Relaxed crystal structures

BaLaCu2Sb2 (P-3m1), relaxed in r2SCAN:
{"group": "P-3m1", "cell": {"a": 4.48, "c": 9.306}, "sites": [["Ba", "1a", 0, 0, 0], ["La", "1b", 0, 0, 0.5], ["Cu", "2d", "1/3", "2/3", 0.2893], ["Sb", "2d", "2/3", "1/3", 0.2635]]}

NaLaCu2Sb2 (P-3m1), relaxed in r2SCAN:
{"group": "P-3m1", "cell": {"a": 4.464, "c": 8.39}, "sites": [["Na", "1a", 0, 0, 0], ["La", "1b", 0, 0, 0.5], ["Cu", "2d", "1/3", "2/3", 0.2503], ["Sb", "2d", "2/3", "1/3", 0.2522]]}

SrLaCu2Sb2 (P-3m1), relaxed in r2SCAN:
{"group": "P-3m1", "cell": {"a": 4.446, "c": 8.934}, "sites": [["Sr", "1a", 0, 0, 0], ["La", "1b", 0, 0, 0.5], ["Cu", "2d", "1/3", "2/3", 0.2782], ["Sb", "2d", "2/3", "1/3", 0.2523]]}

SrAcCu2Sb2 (P-3m1), relaxed in r2SCAN:
{"group": "P-3m1", "cell": {"a": 4.477, "c": 9.16}, "sites": [["Sr", "1a", 0, 0, 0], ["Ac", "1b", 0, 0, 0.5], ["Cu", "2d", "1/3", "2/3", 0.269], ["Sb", "2d", "2/3", "1/3", 0.244]]}

NaAcCu2Sb2 (P-3m1), relaxed in r2SCAN:
{"group": "P-3m1", "cell": {"a": 4.506, "c": 8.57}, "sites": [["Na", "1a", 0, 0, 0], ["Ac", "1b", 0, 0, 0.5], ["Cu", "2d", "1/3", "2/3", 0.2408], ["Sb", "2d", "2/3", "1/3", 0.2425]]}

SrLuCu2Sb2 (P-3m1), relaxed in r2SCAN:
{"group": "P-3m1", "cell": {"a": 4.389, "c": 8.407}, "sites": [["Sr", "1a", 0, 0, 0], ["Lu", "1b", 0, 0, 0.5], ["Cu", "2d", "1/3", "2/3", 0.3128], ["Sb", "2d", "2/3", "1/3", 0.267]]}

BaCu4Sb2 (R-3m), relaxed in r2SCAN:
{"group": "R-3m", "cell": {"a": 4.368, "c": 26.095}, "sites": [["Ba", "3a", 0, 0, 0], ["Cu", "6c", 0, 0, 0.45], ["Cu", "6c", 0, 0, 0.1414], ["Sb", "6c", 0, 0, 0.2424]]}

NaLaCu2Sb2 (P-6m2), relaxed in r2SCAN:
{"group": "P-6m2", "cell": {"a": 4.414, "c": 8.878}, "sites": [["Na", "1a", 0, 0, 0], ["La", "1b", 0, 0, 0.5], ["Cu", "2h", "1/3", "2/3", 0.2635], ["Sb", "2i", "2/3", "1/3", 0.255]]}

BaCuSb (P-6m2), relaxed in PBEsol:
{"group": "P-6m2", "cell": {"a": 4.508, "c": 4.768}, "sites": [["Ba", "1a", 0, 0, 0], ["Cu", "1d", "1/3", "2/3", 0.5], ["Sb", "1f", "2/3", "1/3", 0.5]]}

BaLaCu2Sb2 (P-6m2), relaxed in r2SCAN:
{"group": "P-6m2", "cell": {"a": 4.487, "c": 9.281}, "sites": [["Ba", "1a", 0, 0, 0], ["La", "1b", 0, 0, 0.5], ["Cu", "2h", "1/3", "2/3", 0.3025], ["Sb", "2i", "2/3", "1/3", 0.2617]]}
